Relaxed structures from a DFT study of interstitial H in amorphous In-Ga-Zn oxide (In:Ga:Zn = 1:4:1)

They can include metastable forms and reference structures, such as a clean host or a free molecule. Learned potentials proposed many of the starting structures, and made any amorphous part.

A periodic cell (Ga48HIn12O102Zn12, charge -1), relaxed in HSE06:
175
Lattice="12.8856 0 0 0 12.8856 0 0 0 12.8856" pbc="T T T"
O 9.725 4.429 0.117
O 12.188 3.102 0.218
O 4.411 12.3 0.217
O 7.367 3.365 0.308
Ga 1.979 7.849 0.253
Ga 6.232 0.047 0.445
O 3.873 3.686 0.529
Ga 9.065 2.561 0.579
O 5.668 7.742 0.578
O 8.546 0.741 0.775
Ga 1.79 10.808 0.852
O 2.809 9.294 0.988
Ga 11.4 11.691 0.973
O 5.496 1.6 1.094
O 3.485 6.613 1.137
Ga 10.187 6.077 1.226
O 12.766 10.395 1.156
O 12.29 0.397 1.281
O 7.993 8.944 1.327
O 0.569 7.56 1.429
Zn 6.267 10.078 1.478
Ga 7.277 7.189 1.584
O 10.739 7.934 1.721
O 1.512 4.553 1.8
O 9.844 11.22 1.81
In 3.735 0.743 1.856
O 6.811 11.886 1.864
O 2.06 1.972 2.024
Ga 11.682 3.32 2.046
Zn 3.534 4.854 1.976
O 2.082 12.22 1.957
O 11.553 5.154 2.132
O 10.044 2.533 2.169
Ga 8.529 12.458 2.186
Ga 4.383 7.798 2.255
O 8.665 6.068 2.356
Ga 0.774 0.658 2.496
Zn 0.387 5.979 2.694
Zn 9.679 9.395 2.659
O 5.037 9.404 2.805
O 5.918 6.74 2.862
In 12.75 9.095 2.889
O 12.821 2.469 3.292
Ga 1.634 3.402 3.29
O 3.495 4 3.757
O 8.486 0.235 3.892
O 4.218 1.218 3.865
Zn 9.717 1.795 3.926
O 3.126 7.069 3.892
O 11.25 10.046 3.905
O 6.211 3.927 3.998
O 8.77 8.337 4
O 1.51 9.851 4.028
Ga 9.158 6.596 4.057
O 0.253 7.468 4.183
O 0.797 0.152 4.311
O 1.152 4.872 4.43
Ga 4.947 2.766 4.56
Ga 6.137 6.569 4.641
In 4.92 10.025 4.727
O 3.584 11.635 4.747
Ga 3.028 5.425 4.925
Ga 2.046 8.258 4.853
Ga 1.753 11.538 4.854
O 11.031 0.897 4.972
O 9.233 3.388 4.978
O 10.643 6.059 4.958
Ga 7.561 3.987 5.141
O 7.793 5.908 5.212
Ga 4.754 0.102 5.33
Ga 12.732 1.607 5.304
Ga 7.854 12.189 5.344
O 6.228 8.326 5.435
O 6.13 11.595 5.356
O 6.09 1.412 5.608
Ga 12.058 7.183 5.634
Ga 10.785 10.374 5.621
O 8.916 10.683 5.589
Zn 8.088 8.949 5.683
O 11.915 3.381 5.834
O 4.806 5.909 5.778
O 1.48 2.563 5.886
Ga 10.441 4.426 5.943
O 3.633 8.921 5.926
O 4.251 3.307 6.319
Ga 0.612 4.312 6.262
O 11.294 8.69 6.418
O 1.301 8.015 6.599
O 1.341 11.212 6.63
O 2.315 5.216 6.683
In 10.471 0.479 6.88
O 3.704 0.61 6.927
O 7.002 3.8 6.899
O 12.502 5.905 6.853
O 8.37 0.218 6.957
Ga 2.895 2.274 7.009
O 11.22 11.448 7.032
O 12.551 0.978 7.241
Zn 6.909 1.894 7.236
Ga 5.337 4.61 7.151
In 5.156 7.814 7.166
O 8.751 7.886 7.197
O 9.643 4.958 7.525
In 2.369 9.674 7.486
Ga 8.283 6.146 7.566
Ga 1.939 6.67 7.72
O 6.429 6.197 7.826
Ga 10.421 8.312 7.978
O 4.053 10.897 7.969
Zn 0.081 11.919 7.976
O 0.097 3.889 8.248
O 10.263 2.106 8.325
O 3.537 7.4 8.337
Ga 12.108 2.331 8.438
Ga 3.353 12.53 8.443
O 6.356 9.112 8.468
Ga 12.144 5.51 8.715
Ga 8.062 12.74 8.771
O 2.75 2.29 8.929
O 4.93 4.451 8.965
O 11.141 7.053 9.076
O 9.586 9.538 9.066
Ga 5.437 10.564 9.117
O 6.42 12.069 9.065
O 1.669 12.62 9.132
O 7.312 1.585 9.152
O 0.985 6.261 9.246
Ga 7.947 8.685 9.353
O 2.108 9.364 9.483
O 8.255 6.854 9.564
O 12.482 10.801 9.734
In 9.359 3.062 9.894
O 9.359 12.369 9.935
Ga 3.93 3.323 9.986
In 6.334 5.734 9.968
Ga 1.522 1.302 10.092
O 12.562 1.583 10.057
Zn 3.543 8.233 10.147
O 4.172 12.883 10.143
O 11.019 4.559 10.237
Ga 5.921 0.809 10.302
O 8.035 4.488 10.531
Zn 9.936 6.32 10.457
In 10.583 10.781 10.467
Ga 0.993 10.113 10.68
O 4.572 10.143 10.719
Ga 1.709 5.705 10.813
O 5.248 7.373 10.788
O 5.16 2.403 11.031
O 2.735 4.213 10.984
O 7.643 9.224 11.106
Ga 3.765 11.653 11.535
O 2.815 6.998 11.634
O 6.932 0.102 11.651
O 9.849 2.032 11.698
Zn 8.967 0.224 11.753
O 0.697 8.69 11.843
O 1.477 1.566 11.912
Zn 5.847 9.065 11.865
O 1.977 11.23 11.882
O 0.517 5.099 12.021
O 10.305 9.333 12.017
In 12.071 1.24 12.101
Ga 11.597 4.636 12.066
O 5.835 5.094 12.051
O 11.006 12.224 12.104
O 10.941 6.461 12.266
Ga 7.922 4.906 12.351
Ga 4.653 6.507 12.421
Ga 8.675 8.641 12.496
Ga 5.507 3.101 12.813
O 8.198 6.745 12.771
H 5.94 10.428 12.809
In 1.779 3.425 12.877
In 11.893 8.247 12.878

A periodic cell (Ga48HIn12O102Zn12, charge -1), relaxed in r2SCAN:
175
Lattice="12.8856 0 0 0 12.8856 0 0 0 12.8856" pbc="T T T"
O 9.742 4.342 0.148
In 1.712 3.359 0.16
Ga 1.907 7.827 0.235
O 12.212 3.065 0.307
O 7.342 3.254 0.313
O 4.577 12.096 0.319
O 3.817 3.974 0.424
Ga 6.325 0.131 0.588
Ga 9.047 2.486 0.577
O 5.792 8.452 0.624
O 8.289 0.708 0.797
Ga 1.816 10.747 0.913
O 5.347 1.623 1.035
O 3.627 6.637 0.973
O 2.849 9.212 1.008
Ga 11.516 11.699 0.997
O 12.822 10.377 1.223
O 12.356 0.414 1.315
Ga 10.273 6.073 1.277
Ga 7.38 7.383 1.34
O 8.187 9.155 1.256
O 0.554 7.487 1.415
Zn 6.379 10.049 1.678
O 9.942 11.314 1.849
In 3.731 0.597 1.904
O 1.525 4.591 1.87
O 10.869 7.985 1.85
Ga 4.425 8.078 1.872
O 2.087 1.964 2.006
O 6.807 11.85 1.958
O 2.089 12.166 2.021
Ga 11.637 3.244 2.113
Zn 3.521 5.044 2.083
O 10.043 2.345 2.155
O 11.545 5.082 2.222
Ga 8.553 12.444 2.244
O 8.711 6.211 2.25
Ga 0.793 0.653 2.562
O 5.936 6.916 2.648
Zn 9.687 9.434 2.668
Zn 0.374 5.96 2.767
In 12.672 9.021 2.91
O 4.917 9.547 2.856
O 12.84 2.42 3.33
Ga 1.647 3.389 3.335
O 3.493 3.971 3.744
O 6.219 3.79 3.806
O 8.453 0.233 3.933
O 4.179 1.157 3.876
O 3.007 6.915 3.927
O 11.227 10.077 3.946
Zn 9.706 1.765 3.987
Ga 9.116 6.667 3.999
O 8.726 8.415 3.994
O 1.476 9.794 4.047
O 0.207 7.41 4.197
O 0.794 0.113 4.36
Ga 6.07 6.676 4.442
Ga 4.952 2.718 4.508
O 1.118 4.802 4.497
O 9.257 3.455 4.848
Ga 2.014 8.175 4.846
In 4.87 10.002 4.808
O 3.543 11.621 4.829
Ga 7.555 4.03 4.949
O 10.582 6.099 4.936
Ga 1.718 11.467 4.89
O 11.013 0.844 5.01
Ga 3.017 5.358 4.992
O 7.699 5.925 5.002
Ga 12.715 1.567 5.347
Ga 4.729 0.078 5.382
O 6.195 8.333 5.42
O 6.097 11.575 5.437
Ga 7.814 12.179 5.383
O 6.068 1.388 5.586
O 4.846 5.882 5.696
Ga 12.008 7.18 5.651
Zn 8.051 8.946 5.704
Ga 10.754 10.373 5.66
O 8.883 10.686 5.667
O 1.468 2.517 5.93
O 11.873 3.336 5.855
Ga 10.431 4.45 5.897
O 3.579 8.829 5.939
O 4.249 3.307 6.26
Ga 0.571 4.267 6.305
O 11.282 8.692 6.451
O 1.217 7.975 6.602
O 7.083 3.783 6.736
O 1.376 11.185 6.693
O 2.295 5.139 6.756
O 12.416 5.864 6.845
In 10.444 0.451 6.942
O 8.325 0.252 6.967
O 3.744 0.618 7.015
Ga 2.914 2.282 7.026
Ga 5.428 4.571 7.055
In 5.125 7.714 7.144
O 11.208 11.423 7.091
Zn 6.938 1.913 7.182
O 8.74 7.839 7.163
O 12.539 0.956 7.276
O 9.705 4.967 7.532
In 2.353 9.576 7.524
Ga 8.315 6.128 7.656
Ga 1.844 6.624 7.712
O 6.444 6.135 7.807
Ga 10.379 8.295 7.988
O 4.073 10.82 7.976
Zn 0.087 11.91 7.977
O 0.042 3.894 8.283
O 3.452 7.372 8.326
O 10.241 2.102 8.355
Ga 3.307 12.421 8.43
Ga 12.088 2.317 8.463
O 6.302 8.997 8.489
Ga 11.946 5.474 8.692
Ga 8.052 12.734 8.785
O 5.125 4.24 8.865
O 2.699 2.385 8.953
O 9.536 9.579 9.002
O 7.204 1.552 9.129
O 11.012 7.037 9.149
O 1.65 12.639 9.138
O 0.815 6.293 9.205
Ga 5.429 10.467 9.164
O 6.459 11.963 9.164
Ga 7.936 8.708 9.398
O 8.208 6.853 9.588
O 2.19 9.415 9.566
O 12.563 10.788 9.66
Ga 3.97 3.343 9.924
O 9.442 12.472 9.877
In 9.38 2.955 10.012
In 6.371 5.626 9.972
Ga 1.543 1.316 10.094
O 12.58 1.604 10.091
O 4.131 12.774 10.149
Ga 5.788 0.808 10.179
Zn 3.473 8.121 10.176
O 10.955 4.535 10.287
In 10.652 10.819 10.335
O 8.08 4.427 10.568
Zn 9.821 6.361 10.634
Ga 1.566 5.668 10.703
Ga 1.019 10.156 10.721
O 5.037 7.071 10.828
O 4.684 10.066 10.839
O 3.101 4.64 10.855
O 5.037 2.309 11.045
O 7.528 9.403 11.054
H 6.897 11.956 11.362
O 6.759 0.003 11.61
O 2.555 6.979 11.596
Zn 5.899 8.619 11.648
Ga 3.843 11.564 11.613
O 9.85 1.843 11.796
O 1.575 1.603 11.908
O 0.535 4.825 11.893
O 5.785 4.869 11.949
O 0.646 8.786 11.901
O 10.344 9.451 11.915
O 2.035 11.226 11.96
Zn 9.159 12.727 11.955
In 12.122 1.236 12.127
Ga 11.56 4.561 12.094
Ga 4.146 5.797 12.142
O 11.215 12.199 12.094
Ga 7.879 4.827 12.419
O 10.966 6.42 12.363
Ga 8.643 10.112 12.485
O 7.899 6.617 12.623
Ga 5.45 3.119 12.779
In 11.794 8.33 12.877

A periodic cell (Ga48HIn12O102Zn12, charge -1), relaxed in HSE06:
175
Lattice="12.8856 0 0 0 12.8856 0 0 0 12.8856" pbc="T T T"
O 9.743 4.348 0.142
In 1.714 3.359 0.162
Ga 1.905 7.841 0.237
O 12.21 3.065 0.3
O 7.342 3.255 0.311
O 4.575 12.104 0.31
O 3.814 3.968 0.41
Ga 6.327 0.133 0.584
Ga 9.046 2.489 0.578
O 5.798 8.459 0.627
O 8.289 0.719 0.804
Ga 1.818 10.754 0.911
O 5.34 1.619 1.02
O 3.643 6.635 0.97
O 2.848 9.216 1.013
Ga 11.522 11.707 0.998
O 12.831 10.39 1.237
O 12.369 0.417 1.316
Ga 10.28 6.074 1.274
Ga 7.383 7.385 1.339
O 8.188 9.153 1.254
O 0.563 7.501 1.421
Zn 6.385 10.044 1.697
O 10.883 7.987 1.842
In 3.729 0.609 1.893
O 1.53 4.589 1.862
Ga 4.436 8.079 1.862
O 9.954 11.325 1.856
O 6.816 11.848 1.938
O 2.089 1.966 2.005
O 2.099 12.178 2.008
Ga 11.641 3.242 2.105
Zn 3.527 5.03 2.071
O 10.045 2.356 2.152
O 11.552 5.079 2.206
O 8.724 6.223 2.243
Ga 8.555 12.443 2.233
Ga 0.799 0.655 2.564
O 5.944 6.924 2.651
Zn 9.696 9.426 2.662
Zn 0.377 5.966 2.763
In 12.68 9.028 2.913
O 4.922 9.53 2.87
O 12.844 2.424 3.322
Ga 1.644 3.395 3.325
O 3.484 3.972 3.746
O 6.212 3.766 3.799
O 8.457 0.216 3.929
O 4.18 1.149 3.862
O 11.233 10.065 3.948
Zn 9.694 1.765 3.983
Ga 9.107 6.661 3.994
O 2.995 6.919 3.954
O 8.736 8.409 3.998
O 1.467 9.797 4.065
O 0.198 7.421 4.203
O 0.79 0.115 4.361
Ga 6.063 6.688 4.444
Ga 4.945 2.708 4.511
O 1.116 4.795 4.491
O 9.237 3.454 4.845
In 4.861 10.003 4.809
O 3.537 11.617 4.839
Ga 7.538 4.032 4.941
O 10.57 6.09 4.932
Ga 2.007 8.181 4.863
Ga 1.712 11.472 4.902
O 11.002 0.867 5.031
Ga 3.011 5.356 4.99
O 7.686 5.921 4.978
Ga 4.722 0.074 5.373
Ga 12.706 1.573 5.354
O 6.188 8.334 5.426
O 6.095 11.573 5.415
Ga 7.815 12.17 5.38
O 6.05 1.38 5.582
Ga 11.986 7.172 5.638
O 4.849 5.883 5.697
Zn 8.05 8.937 5.702
Ga 10.747 10.366 5.655
O 8.881 10.68 5.663
O 11.866 3.35 5.846
Ga 10.412 4.442 5.891
O 1.452 2.518 5.953
O 3.59 8.84 5.951
O 4.24 3.305 6.26
Ga 0.563 4.273 6.296
O 11.27 8.683 6.448
O 1.236 7.988 6.617
O 7.061 3.775 6.718
O 2.286 5.148 6.745
O 1.382 11.185 6.704
O 12.426 5.878 6.839
O 8.328 0.236 6.969
In 10.439 0.449 6.95
O 3.733 0.618 7.014
Ga 2.909 2.282 7.029
Ga 5.423 4.572 7.05
In 5.132 7.71 7.147
O 11.208 11.43 7.067
Zn 6.922 1.907 7.172
O 8.736 7.842 7.176
O 12.519 0.959 7.285
O 9.685 4.97 7.514
In 2.362 9.583 7.525
Ga 8.314 6.135 7.672
Ga 1.858 6.63 7.71
O 6.448 6.131 7.81
Ga 10.378 8.293 7.989
O 4.068 10.824 7.998
Zn 0.084 11.907 7.979
O 0.022 3.897 8.27
O 3.467 7.369 8.324
O 10.234 2.101 8.378
Ga 3.306 12.427 8.434
Ga 12.079 2.319 8.466
O 6.298 8.984 8.499
Ga 11.974 5.487 8.681
Ga 8.042 12.729 8.787
O 5.125 4.25 8.862
O 2.704 2.393 8.958
O 9.548 9.561 9.022
O 7.15 1.518 9.103
O 11.017 7.026 9.135
O 1.655 12.659 9.14
O 0.834 6.278 9.204
Ga 5.428 10.455 9.172
O 6.487 11.916 9.206
Ga 7.938 8.702 9.4
O 8.208 6.845 9.589
O 2.167 9.399 9.554
O 12.555 10.803 9.68
Ga 3.973 3.356 9.923
O 9.449 12.469 9.857
In 9.427 2.98 10.039
In 6.372 5.616 9.97
Ga 1.54 1.332 10.093
O 12.584 1.63 10.099
O 4.141 12.756 10.149
Ga 5.777 0.803 10.187
Zn 3.473 8.118 10.173
O 10.967 4.544 10.3
In 10.646 10.826 10.344
O 8.082 4.416 10.565
Zn 9.838 6.354 10.622
Ga 1.573 5.673 10.715
Ga 1.016 10.15 10.718
O 3.11 4.656 10.848
O 5.041 7.055 10.831
O 4.672 10.045 10.837
O 5.027 2.309 11.039
O 7.539 9.369 11.063
H 6.92 11.981 11.357
O 6.756 0.018 11.613
O 2.552 6.986 11.605
Zn 5.903 8.603 11.649
Ga 3.848 11.549 11.613
O 9.853 1.852 11.8
O 1.568 1.62 11.905
O 0.544 4.819 11.896
O 5.783 4.856 11.935
O 0.639 8.792 11.911
O 10.362 9.466 11.923
O 2.043 11.21 11.956
Zn 9.165 12.724 11.956
In 12.131 1.239 12.13
Ga 11.57 4.568 12.105
Ga 4.152 5.797 12.138
O 11.228 12.217 12.1
Ga 7.879 4.821 12.415
O 10.975 6.424 12.369
Ga 8.645 10.113 12.479
O 7.881 6.602 12.632
Ga 5.449 3.116 12.768
In 11.793 8.333 12.879

A periodic cell (Ga48HIn12O102Zn12, charge -1), relaxed in r2SCAN:
175
Lattice="12.8856 0 0 0 12.8856 0 0 0 12.8856" pbc="T T T"
O 9.786 4.35 0.137
In 1.752 3.424 0.157
O 4.657 12.283 0.186
O 12.27 3.068 0.302
O 7.414 3.427 0.332
Ga 1.945 7.89 0.296
Ga 6.495 0.294 0.444
O 3.888 4.117 0.449
O 5.83 8.37 0.717
Ga 9.034 2.605 0.802
Ga 1.802 10.795 0.927
O 5.431 1.738 1.024
O 3.611 6.723 1.034
O 2.89 9.292 1.041
Ga 11.52 11.673 1.01
O 8.238 0.925 1.081
O 12.391 0.389 1.349
Ga 10.298 6.051 1.284
O 12.849 10.386 1.303
O 8.196 9.014 1.43
O 0.585 7.526 1.463
Zn 6.409 10.042 1.611
Ga 7.395 7.287 1.694
O 6.874 11.816 1.705
In 3.802 0.673 1.782
O 10.84 7.937 1.817
O 9.926 11.274 1.795
O 2.135 2.014 1.935
O 1.557 4.631 1.892
Ga 4.41 8.14 1.928
O 2.168 12.222 1.988
Ga 11.738 3.275 2.116
Zn 3.522 5.128 2.129
Ga 8.555 12.414 2.215
O 10.103 2.501 2.304
O 11.588 5.109 2.256
O 8.754 6.016 2.382
Ga 0.869 0.674 2.555
Zn 9.712 9.401 2.727
Zn 0.398 5.974 2.817
O 5.937 6.822 2.784
In 12.684 9.016 2.945
O 5.015 9.545 2.908
O 0.038 2.412 3.313
Ga 1.688 3.399 3.336
O 4.134 1.203 3.803
O 3.518 4 3.761
O 8.526 0.133 3.934
O 6.199 3.96 3.926
Zn 9.793 1.658 4
O 3.005 6.924 3.958
O 8.745 8.24 4.005
O 11.199 10.018 3.966
Ga 9.228 6.515 4.089
O 1.479 9.788 4.073
O 0.155 7.4 4.25
O 0.868 0.109 4.349
Ga 4.926 2.759 4.467
O 1.161 4.812 4.517
Ga 6.094 6.544 4.563
O 3.578 11.598 4.796
Ga 2.001 8.176 4.878
In 4.902 9.974 4.866
Ga 1.756 11.464 4.91
O 11.107 0.78 5.024
O 9.244 3.285 4.982
Ga 3.019 5.369 5.027
Ga 7.553 3.839 5.061
O 7.779 5.823 5.215
O 10.585 5.961 5.155
Ga 4.745 0.091 5.256
O 6.092 1.418 5.379
Ga 12.796 1.504 5.387
O 6.122 11.586 5.394
Ga 7.87 12.101 5.367
O 6.204 8.255 5.473
O 8.898 10.594 5.647
Zn 8.055 8.887 5.677
Ga 10.771 10.312 5.702
O 11.977 3.316 5.792
O 4.833 5.856 5.785
Ga 12.015 7.149 5.761
O 1.538 2.509 5.905
Ga 10.443 4.218 6.047
O 3.574 8.817 5.96
O 4.299 3.287 6.293
Ga 0.629 4.242 6.325
O 11.242 8.651 6.529
O 1.188 7.992 6.612
O 1.413 11.193 6.714
O 7.056 3.647 6.846
O 2.333 5.141 6.789
O 8.33 0.182 6.932
O 3.791 0.613 6.941
O 12.519 5.852 6.94
In 10.471 0.425 6.958
Ga 2.956 2.267 7.023
Zn 6.786 1.736 7.099
Ga 5.438 4.537 7.146
Ga 8.251 6.085 7.141
O 11.239 11.407 7.072
In 5.065 7.667 7.191
O 8.73 7.828 7.169
O 12.675 0.892 7.289
O 9.535 4.848 7.594
In 2.351 9.569 7.553
Ga 1.779 6.614 7.716
O 6.523 6.125 7.776
O 10.416 2.277 7.93
O 4.107 10.838 7.925
Zn 0.106 11.883 8.017
Ga 10.285 8.316 8.09
O 0.174 3.856 8.283
Ga 12.182 2.284 8.437
O 3.355 7.397 8.356
Ga 3.382 12.454 8.387
Ga 7.928 12.453 8.68
O 6.602 0.908 8.803
Ga 12.067 5.455 8.79
O 5.977 8.697 8.777
O 2.791 2.388 8.955
O 5.139 4.437 8.959
O 7.056 10.924 8.998
O 10.999 6.992 9.112
O 9.57 9.683 9.086
Ga 5.315 10.381 9.197
O 1.765 12.64 9.186
O 0.829 6.333 9.275
In 9.243 3.391 9.374
Ga 7.798 9.15 9.511
O 2.16 9.492 9.588
O 12.497 10.851 9.702
O 9.432 12.605 9.709
Ga 3.972 3.472 9.92
In 6.468 6.014 9.948
O 8.133 7.382 9.92
Ga 1.582 1.35 10.069
O 12.608 1.568 10.092
O 4.339 12.621 10.089
O 11.063 4.516 10.2
Zn 3.423 8.158 10.198
Ga 5.725 0.936 10.41
O 8.261 4.96 10.549
Zn 9.745 6.414 10.494
In 10.569 10.956 10.477
Ga 0.98 10.246 10.736
Zn 8.728 1.292 10.758
Ga 1.585 5.734 10.776
O 3.098 4.692 10.929
O 4.975 7.145 10.94
O 4.578 10.046 10.891
O 4.975 2.46 11.106
O 7.48 9.563 11.372
O 7.049 0.44 11.549
Ga 3.826 11.592 11.619
O 2.542 7.042 11.658
Zn 5.771 8.738 11.753
O 1.649 1.649 11.888
O 0.537 4.858 11.918
Ga 11.559 4.555 12.039
O 5.926 5.036 12.014
O 0.672 8.878 11.955
O 10.285 9.341 11.971
O 2.017 11.301 11.982
O 11.392 12.095 12.095
In 12.303 1.168 12.178
Ga 4.197 5.855 12.198
O 10.052 1.576 12.281
O 10.99 6.411 12.345
Ga 7.951 4.978 12.376
Ga 8.639 8.726 12.498
H 9.876 0.695 12.658
Ga 5.527 3.262 12.823
O 8.15 6.822 12.87
In 11.854 8.278 12.88

A periodic cell (Ga48HIn12O102Zn12, charge -1), relaxed in HSE06:
175
Lattice="12.8856 0 0 0 12.8856 0 0 0 12.8856" pbc="T T T"
O 9.783 4.359 0.137
In 1.744 3.417 0.164
O 4.653 12.289 0.195
O 12.262 3.069 0.294
O 7.412 3.438 0.331
Ga 1.938 7.899 0.296
O 3.877 4.114 0.428
Ga 6.495 0.302 0.45
O 5.836 8.391 0.712
Ga 9.029 2.618 0.807
Ga 1.808 10.803 0.925
O 5.42 1.742 1.007
O 3.625 6.724 1.032
O 2.887 9.291 1.043
Ga 11.531 11.68 1.013
O 8.235 0.939 1.091
O 12.407 0.392 1.341
Ga 10.311 6.047 1.287
O 12.862 10.399 1.319
O 8.2 9.014 1.432
O 0.589 7.538 1.472
Zn 6.418 10.045 1.634
Ga 7.409 7.289 1.699
O 6.891 11.818 1.69
In 3.804 0.683 1.782
O 10.85 7.938 1.811
O 9.94 11.294 1.805
O 2.141 2.015 1.936
O 1.56 4.628 1.884
Ga 4.412 8.159 1.897
O 2.178 12.233 1.976
Ga 11.739 3.273 2.109
Zn 3.527 5.115 2.115
Ga 8.559 12.424 2.213
O 10.104 2.51 2.3
O 11.596 5.104 2.253
O 8.769 6.026 2.378
Ga 0.876 0.677 2.554
Zn 9.724 9.394 2.727
Zn 0.4 5.977 2.823
O 5.958 6.83 2.786
In 12.698 9.022 2.949
O 5.017 9.532 2.917
O 0.046 2.415 3.301
Ga 1.687 3.405 3.326
O 4.151 1.189 3.796
O 3.513 3.997 3.76
O 8.523 0.128 3.936
O 6.204 3.911 3.905
Zn 9.779 1.668 3.997
O 2.992 6.924 3.989
O 8.739 8.234 4
O 11.209 10.003 3.97
Ga 9.219 6.513 4.089
O 1.478 9.788 4.086
O 0.869 0.111 4.348
O 0.148 7.41 4.258
Ga 4.924 2.746 4.472
O 1.159 4.803 4.512
Ga 6.092 6.578 4.566
O 3.57 11.596 4.814
Ga 1.996 8.179 4.897
In 4.889 9.977 4.863
Ga 1.749 11.465 4.921
O 11.108 0.801 5.017
O 9.232 3.296 4.978
Ga 3.015 5.362 5.026
Ga 7.542 3.847 5.053
O 7.766 5.824 5.207
O 10.576 5.963 5.153
Ga 4.739 0.086 5.264
O 6.074 1.404 5.405
Ga 12.797 1.508 5.388
O 6.117 11.577 5.378
Ga 7.864 12.094 5.365
O 6.195 8.266 5.481
O 8.897 10.589 5.631
Zn 8.057 8.88 5.676
Ga 10.766 10.306 5.699
O 11.968 3.321 5.793
O 4.842 5.855 5.776
Ga 12.002 7.147 5.757
O 1.526 2.51 5.924
Ga 10.434 4.222 6.037
O 3.582 8.83 5.975
O 4.289 3.291 6.289
Ga 0.62 4.245 6.321
O 11.237 8.648 6.529
O 1.202 8.003 6.627
O 1.399 11.178 6.716
O 7.043 3.646 6.829
O 2.322 5.146 6.779
O 8.338 0.16 6.935
In 10.472 0.43 6.932
O 12.524 5.861 6.935
O 3.778 0.617 6.952
Ga 2.951 2.272 7.027
Zn 6.8 1.733 7.107
Ga 5.435 4.539 7.136
Ga 8.242 6.077 7.139
O 11.228 11.418 7.053
In 5.064 7.665 7.191
O 8.737 7.813 7.16
O 12.664 0.89 7.285
O 9.521 4.836 7.584
In 2.357 9.578 7.556
Ga 1.78 6.615 7.715
O 6.518 6.125 7.774
O 10.408 2.251 7.939
O 4.095 10.851 7.952
Zn 0.098 11.88 8.014
Ga 10.281 8.309 8.086
O 0.147 3.854 8.272
O 3.363 7.383 8.348
Ga 12.172 2.277 8.432
Ga 3.387 12.471 8.409
Ga 7.938 12.438 8.683
O 6.623 0.899 8.814
Ga 12.073 5.456 8.786
O 5.974 8.697 8.766
O 5.146 4.435 8.948
O 2.788 2.402 8.961
O 7.061 10.91 8.988
O 10.999 6.984 9.099
O 9.579 9.664 9.1
Ga 5.322 10.374 9.191
O 1.766 12.659 9.19
O 0.838 6.314 9.273
In 9.248 3.38 9.386
Ga 7.802 9.139 9.511
O 2.15 9.472 9.583
O 12.498 10.852 9.717
O 9.418 12.57 9.739
Ga 3.979 3.483 9.915
In 6.464 6.005 9.943
O 8.123 7.367 9.9
Ga 1.576 1.364 10.071
O 12.607 1.583 10.094
O 4.338 12.645 10.104
O 11.058 4.53 10.204
Zn 3.422 8.139 10.187
Ga 5.735 0.944 10.412
O 8.247 4.956 10.549
Zn 9.738 6.392 10.464
In 10.576 10.945 10.489
Ga 0.986 10.236 10.737
Zn 8.738 1.27 10.773
Ga 1.59 5.731 10.781
O 3.118 4.719 10.907
O 4.978 7.139 10.936
O 4.59 10.06 10.884
O 4.989 2.474 11.091
O 7.489 9.542 11.365
O 7.043 0.445 11.56
Ga 3.839 11.597 11.622
O 2.533 7.044 11.665
Zn 5.772 8.736 11.744
O 1.631 1.662 11.887
O 0.547 4.834 11.906
Ga 11.562 4.558 12.039
O 5.923 5.04 12.017
O 0.661 8.884 11.968
O 10.287 9.336 11.979
O 2.034 11.284 11.979
O 11.398 12.098 12.1
In 12.295 1.17 12.176
Ga 4.197 5.855 12.193
O 10.049 1.573 12.301
Ga 7.951 4.985 12.376
O 11.008 6.406 12.361
Ga 8.64 8.725 12.506
H 9.868 0.706 12.694
Ga 5.526 3.268 12.813
O 8.147 6.827 12.871
In 11.851 8.272 12.884
